Relaxed structures from a DFT study of H at the Σ5 (310)[001] symmetric tilt grain boundary in bcc Mo

They can include metastable forms and reference structures, such as a clean host or a free molecule. Learned potentials proposed many of the starting structures, and made any amorphous part.

A periodic cell (HMo129), relaxed in r2SCAN with the first 15 atoms held:
130
Lattice="7.8769 4.9818 0 -7.8769 4.9818 0 0 0 26.3914" pbc="T T T"
Mo -4.726 4.444 0
Mo -1.575 4.444 0
Mo 1.575 4.444 0
Mo 4.726 4.444 0
Mo 0 9.426 0
Mo -1.998 1.502 1.194
Mo 1.153 1.502 1.194
Mo -3.573 6.484 1.194
Mo -0.422 6.484 1.194
Mo 2.728 6.484 1.194
Mo -1.153 1.502 25.198
Mo 1.998 1.502 25.198
Mo -2.728 6.484 25.198
Mo 0.422 6.484 25.198
Mo 3.573 6.484 25.198
Mo -3.467 3.5 2.122
Mo -0.316 3.5 2.123
Mo 2.834 3.501 2.125
Mo -1.892 8.483 2.122
Mo 1.259 8.483 2.124
Mo -0.33 0.491 3.122
Mo -5.056 5.473 3.118
Mo -1.906 5.475 3.124
Mo 1.244 5.471 3.117
Mo 4.395 5.472 3.123
Mo -1.895 2.501 4.127
Mo 1.257 2.501 4.13
Mo -3.471 7.48 4.132
Mo -0.319 7.481 4.131
Mo 2.832 7.483 4.131
Mo -6.617 4.489 5.123
Mo -3.467 4.487 5.118
Mo -0.316 4.487 5.117
Mo 2.835 4.487 5.125
Mo 5.987 4.485 5.116
Mo -0.316 1.492 6.113
Mo -5.039 6.474 6.106
Mo -1.889 6.479 6.125
Mo 1.261 6.475 6.104
Mo 4.413 6.476 6.114
Mo -5.041 3.491 7.13
Mo -1.888 3.493 7.115
Mo 1.268 3.489 7.124
Mo 4.415 3.492 7.12
Mo -0.317 8.473 7.119
Mo -6.614 5.478 8.131
Mo -3.459 5.494 8.122
Mo -0.301 5.49 8.114
Mo 2.855 5.482 8.13
Mo 5.996 5.48 8.125
Mo -3.453 2.492 9.097
Mo -0.308 2.489 9.093
Mo 2.853 2.485 9.102
Mo -1.884 7.489 9.149
Mo 1.263 7.466 9.094
Mo -5.018 4.515 10.111
Mo -1.887 4.505 10.108
Mo 1.26 4.508 10.095
Mo 4.43 4.494 10.122
Mo -0.327 9.464 10.121
Mo -1.86 1.464 11.113
Mo 1.288 1.489 11.09
Mo -0.298 6.491 11.119
Mo 2.863 6.467 11.103
Mo -3.382 6.512 11.153
Mo -3.537 3.464 11.999
Mo -0.371 3.472 11.986
Mo 2.752 3.482 11.985
Mo 1.187 8.477 11.98
H 4.644 3.573 12.764
Mo 0.035 0.543 13.212
Mo 4.785 5.447 13.204
Mo -4.703 5.507 13.197
Mo -1.579 5.459 13.17
Mo 1.565 5.507 13.199
Mo -1.244 8.418 14.148
Mo -2.751 3.444 14.39
Mo 3.527 3.44 14.408
Mo 0.402 3.46 14.385
Mo 1.997 8.436 14.37
Mo 0.268 6.472 15.239
Mo -1.285 1.451 15.274
Mo 1.869 1.456 15.3
Mo -2.858 6.44 15.28
Mo 3.46 6.438 15.256
Mo 0.279 9.44 16.223
Mo -4.421 4.47 16.289
Mo -1.26 4.474 16.289
Mo 1.884 4.486 16.288
Mo 5.048 4.459 16.271
Mo -1.272 7.458 17.244
Mo -2.847 2.459 17.291
Mo 0.303 2.458 17.294
Mo 3.456 2.464 17.303
Mo 1.871 7.453 17.284
Mo -5.993 5.466 18.278
Mo -2.839 5.464 18.275
Mo 0.309 5.471 18.271
Mo 3.46 5.468 18.265
Mo 6.611 5.461 18.265
Mo -4.415 3.476 19.27
Mo -1.265 3.475 19.272
Mo 1.887 3.48 19.273
Mo 5.042 3.474 19.266
Mo 0.311 8.462 19.252
Mo 0.312 1.479 20.28
Mo -4.413 6.46 20.284
Mo -1.262 6.465 20.268
Mo 1.886 6.463 20.28
Mo 5.038 6.46 20.28
Mo -5.985 4.473 21.275
Mo -2.833 4.474 21.276
Mo 0.318 4.474 21.276
Mo 3.468 4.475 21.272
Mo 6.619 4.473 21.273
Mo -1.255 2.49 22.264
Mo 1.896 2.49 22.263
Mo -2.829 7.472 22.262
Mo 0.321 7.473 22.257
Mo 3.471 7.472 22.262
Mo 0.33 0.484 23.27
Mo -4.395 5.465 23.273
Mo -1.245 5.468 23.268
Mo 1.905 5.466 23.271
Mo 5.056 5.466 23.272
Mo -2.835 3.497 24.272
Mo 0.316 3.497 24.273
Mo 3.467 3.497 24.269
Mo -1.26 8.479 24.272
Mo 1.89 8.478 24.271

A slab (HMo130), relaxed in r2SCAN with the first 15 atoms held:
131
Lattice="7.8769 4.9818 0 -7.8769 4.9818 0 0 0 37.72" pbc="T T F"
Mo -1.161 1.522 17.173
Mo 1.989 1.522 17.173
Mo -2.737 6.504 17.173
Mo 0.414 6.504 17.173
Mo 3.565 6.504 17.173
Mo -4.721 4.457 18.357
Mo -1.57 4.457 18.357
Mo 1.581 4.457 18.357
Mo 4.732 4.457 18.357
Mo 0.005 9.439 18.357
Mo -1.973 1.498 19.564
Mo 1.178 1.498 19.564
Mo -3.548 6.48 19.564
Mo -0.397 6.48 19.564
Mo 2.754 6.48 19.564
H 0.33 1.6 5.978
Mo -2.848 3.409 6.504
Mo 3.508 3.41 6.505
Mo 0.329 3.47 6.506
Mo -1.244 8.376 6.491
Mo 1.903 8.377 6.491
Mo -1.249 1.557 7.249
Mo 1.901 1.556 7.25
Mo 0.327 6.533 7.287
Mo -2.826 6.55 7.295
Mo 3.477 6.551 7.294
Mo -4.407 4.5 8.248
Mo -1.251 4.511 8.247
Mo 1.901 4.51 8.247
Mo 5.058 4.499 8.247
Mo 0.325 9.457 8.254
Mo -2.823 2.491 9.301
Mo 0.328 2.492 9.279
Mo 3.479 2.491 9.302
Mo -1.253 7.473 9.297
Mo 1.909 7.473 9.297
Mo -5.975 5.488 10.252
Mo -2.825 5.481 10.26
Mo 0.327 5.483 10.26
Mo 3.478 5.482 10.26
Mo 6.628 5.489 10.251
Mo -4.396 3.502 11.271
Mo -1.246 3.502 11.271
Mo 1.904 3.502 11.27
Mo 5.054 3.503 11.27
Mo 0.329 8.485 11.268
Mo 0.322 1.513 12.263
Mo -4.406 6.495 12.271
Mo -1.253 6.494 12.269
Mo 1.897 6.494 12.269
Mo 5.05 6.495 12.271
Mo -5.981 4.504 13.257
Mo -2.829 4.504 13.259
Mo 0.322 4.504 13.257
Mo 3.473 4.504 13.259
Mo 6.625 4.504 13.257
Mo -1.25 2.517 14.249
Mo 1.899 2.517 14.249
Mo -2.827 7.5 14.249
Mo 0.324 7.501 14.25
Mo 3.475 7.5 14.249
Mo 0.329 0.51 15.247
Mo -4.397 5.49 15.25
Mo -1.246 5.491 15.249
Mo 1.904 5.491 15.249
Mo 5.054 5.49 15.25
Mo -2.839 3.519 16.249
Mo 0.311 3.518 16.249
Mo 3.462 3.519 16.249
Mo -1.264 8.501 16.25
Mo 1.886 8.501 16.25
Mo -3.456 3.494 20.467
Mo -0.305 3.494 20.467
Mo 2.846 3.494 20.467
Mo -1.88 8.475 20.467
Mo 1.27 8.475 20.467
Mo -0.319 0.481 21.474
Mo -5.045 5.463 21.474
Mo -1.894 5.463 21.474
Mo 1.256 5.463 21.474
Mo 4.407 5.463 21.474
Mo -1.888 2.495 22.485
Mo 1.263 2.495 22.485
Mo -3.463 7.477 22.485
Mo -0.312 7.477 22.485
Mo 2.839 7.477 22.485
Mo -6.609 4.481 23.461
Mo -3.458 4.481 23.461
Mo -0.308 4.481 23.461
Mo 2.843 4.481 23.461
Mo 5.994 4.481 23.461
Mo -0.308 1.49 24.459
Mo -5.034 6.472 24.459
Mo -1.884 6.472 24.459
Mo 1.267 6.472 24.459
Mo 4.418 6.472 24.459
Mo -5.041 3.488 25.462
Mo -1.891 3.488 25.462
Mo 1.26 3.488 25.462
Mo 4.411 3.488 25.462
Mo -0.315 8.47 25.462
Mo -6.616 5.474 26.451
Mo -3.465 5.474 26.451
Mo -0.314 5.474 26.451
Mo 2.837 5.474 26.451
Mo 5.987 5.474 26.451
Mo -3.46 2.475 27.461
Mo -0.309 2.475 27.461
Mo 2.842 2.475 27.461
Mo -1.884 7.457 27.461
Mo 1.266 7.457 27.461
Mo -5.035 4.47 28.43
Mo -1.884 4.47 28.43
Mo 1.267 4.47 28.43
Mo 4.418 4.471 28.43
Mo -0.309 9.452 28.43
Mo -1.884 1.496 29.475
Mo 1.266 1.496 29.475
Mo -3.46 6.478 29.475
Mo -0.309 6.478 29.475
Mo 2.842 6.478 29.475
Mo -3.464 3.543 30.437
Mo -0.314 3.543 30.437
Mo 2.837 3.543 30.437
Mo -1.889 8.525 30.437
Mo 1.262 8.525 30.437
Mo -0.309 0.399 31.227
Mo -5.035 5.381 31.227
Mo -1.884 5.381 31.227
Mo 1.266 5.381 31.227
Mo 4.417 5.381 31.227

A slab (HMo130), relaxed in r2SCAN with the first 15 atoms held:
131
Lattice="7.8769 4.9818 0 -7.8769 4.9818 0 0 0 37.72" pbc="T T F"
Mo -1.161 1.522 17.173
Mo 1.989 1.522 17.173
Mo -2.737 6.504 17.173
Mo 0.414 6.504 17.173
Mo 3.565 6.504 17.173
Mo -4.721 4.457 18.357
Mo -1.57 4.457 18.357
Mo 1.581 4.457 18.357
Mo 4.732 4.457 18.357
Mo 0.005 9.439 18.357
Mo -1.973 1.498 19.564
Mo 1.178 1.498 19.564
Mo -3.548 6.48 19.564
Mo -0.397 6.48 19.564
Mo 2.754 6.48 19.564
H 1.899 2.599 5.56
Mo -2.805 3.435 6.508
Mo 0.297 3.388 6.466
Mo 3.509 3.387 6.466
Mo -1.268 8.418 6.508
Mo 1.902 8.374 6.485
Mo 1.899 1.547 7.26
Mo -1.246 1.577 7.283
Mo 0.325 6.548 7.283
Mo 3.473 6.548 7.283
Mo -2.833 6.557 7.283
Mo -4.406 4.499 8.246
Mo 1.897 4.51 8.237
Mo 0.324 9.481 8.246
Mo -1.267 4.522 8.264
Mo 5.062 4.521 8.263
Mo -2.825 2.502 9.294
Mo 0.329 2.502 9.276
Mo 3.473 2.501 9.277
Mo -1.251 7.484 9.294
Mo 1.9 7.479 9.289
Mo -5.977 5.493 10.246
Mo -2.827 5.49 10.259
Mo 0.325 5.489 10.255
Mo 3.474 5.489 10.255
Mo 6.626 5.49 10.259
Mo -4.402 3.508 11.271
Mo -1.248 3.507 11.27
Mo 1.902 3.508 11.266
Mo 5.052 3.508 11.27
Mo 0.328 8.49 11.271
Mo 0.321 1.518 12.261
Mo -4.407 6.499 12.261
Mo -1.256 6.499 12.267
Mo 1.895 6.497 12.261
Mo 5.046 6.499 12.267
Mo -5.981 4.506 13.257
Mo -2.831 4.507 13.258
Mo 0.32 4.506 13.257
Mo 3.471 4.506 13.257
Mo 6.622 4.507 13.258
Mo -1.252 2.52 14.248
Mo 1.898 2.519 14.247
Mo -2.829 7.502 14.248
Mo 0.322 7.502 14.249
Mo 3.474 7.502 14.249
Mo 0.328 0.511 15.246
Mo -4.399 5.493 15.246
Mo -1.248 5.492 15.247
Mo 1.903 5.493 15.246
Mo 5.054 5.492 15.247
Mo -2.841 3.519 16.25
Mo 0.31 3.52 16.248
Mo 3.46 3.52 16.248
Mo -1.266 8.501 16.249
Mo 1.885 8.502 16.248
Mo -3.456 3.493 20.467
Mo -0.305 3.493 20.467
Mo 2.845 3.493 20.467
Mo -1.881 8.475 20.467
Mo 1.27 8.475 20.467
Mo -0.319 0.48 21.474
Mo -5.046 5.462 21.474
Mo -1.895 5.462 21.474
Mo 1.256 5.462 21.474
Mo 4.407 5.462 21.474
Mo -1.888 2.493 22.485
Mo 1.262 2.493 22.485
Mo -3.464 7.475 22.485
Mo -0.313 7.475 22.485
Mo 2.838 7.475 22.485
Mo -6.61 4.478 23.462
Mo -3.46 4.478 23.462
Mo -0.309 4.478 23.461
Mo 2.842 4.478 23.462
Mo 5.993 4.478 23.462
Mo -0.31 1.488 24.46
Mo -5.036 6.47 24.46
Mo -1.885 6.47 24.46
Mo 1.266 6.47 24.46
Mo 4.417 6.47 24.46
Mo -5.043 3.485 25.463
Mo -1.892 3.485 25.463
Mo 1.259 3.485 25.463
Mo 4.409 3.485 25.463
Mo -0.317 8.467 25.463
Mo -6.618 5.471 26.453
Mo -3.467 5.471 26.453
Mo -0.316 5.471 26.452
Mo 2.835 5.471 26.453
Mo 5.986 5.471 26.453
Mo -3.462 2.471 27.462
Mo -0.311 2.471 27.462
Mo 2.839 2.471 27.462
Mo -1.887 7.453 27.462
Mo 1.264 7.453 27.462
Mo -5.037 4.466 28.431
Mo -1.886 4.466 28.431
Mo 1.265 4.466 28.431
Mo 4.415 4.466 28.431
Mo -0.311 9.448 28.431
Mo -1.887 1.491 29.477
Mo 1.264 1.491 29.477
Mo -3.462 6.473 29.477
Mo -0.311 6.473 29.477
Mo 2.839 6.473 29.477
Mo -3.467 3.539 30.439
Mo -0.316 3.539 30.439
Mo 2.834 3.539 30.439
Mo -1.892 8.52 30.439
Mo 1.259 8.52 30.439
Mo -0.312 0.394 31.229
Mo -5.038 5.376 31.229
Mo -1.887 5.376 31.229
Mo 1.263 5.376 31.229
Mo 4.414 5.376 31.229
